Relaxed surfaces of Y5Ge2Te2 (Cmce)

Miller indices refer to the conventional cell with roughly a = 15.2 Å, b = 7.9 Å, c = 7.9 Å. A slab's termination, or an adsorbate's site, needn't be the most stable one. Unless it was free, the lattice is the bulk crystal's, which may come from another functional.

A (100) slab (8 Ge, 8 Te and 20 Y atoms, net moment 8.2 μB), relaxed in r2SCAN+rVV10:
36
Lattice="7.8847 0 0 0 7.8635 0 0 0 29.0354" pbc="T T F"
Te 3.942 0 7.612
Te 0 3.932 7.612
Y 1.302 1.299 8.821
Y 5.244 2.633 8.821
Y 2.64 5.231 8.821
Y 6.583 6.565 8.821
Y 3.942 0 10.748
Ge 6.766 1.107 10.724
Ge 2.823 2.824 10.724
Y 0 3.932 10.748
Ge 5.061 5.039 10.724
Ge 1.119 6.756 10.724
Y 1.266 1.263 12.634
Y 5.208 2.669 12.634
Y 2.676 5.195 12.634
Y 6.619 6.601 12.634
Te 3.942 0 13.826
Te 0 3.932 13.826
Te 0 0 15.209
Te 3.942 3.932 15.209
Y 5.208 1.263 16.402
Y 1.266 2.669 16.402
Y 6.619 5.195 16.402
Y 2.676 6.601 16.402
Y 0 0 18.288
Ge 2.823 1.107 18.312
Ge 6.766 2.824 18.312
Y 3.942 3.932 18.288
Ge 1.119 5.039 18.312
Ge 5.061 6.756 18.312
Y 5.244 1.299 20.215
Y 1.302 2.633 20.215
Y 6.583 5.231 20.215
Y 2.64 6.565 20.215
Te 0 0 21.423
Te 3.942 3.932 21.423
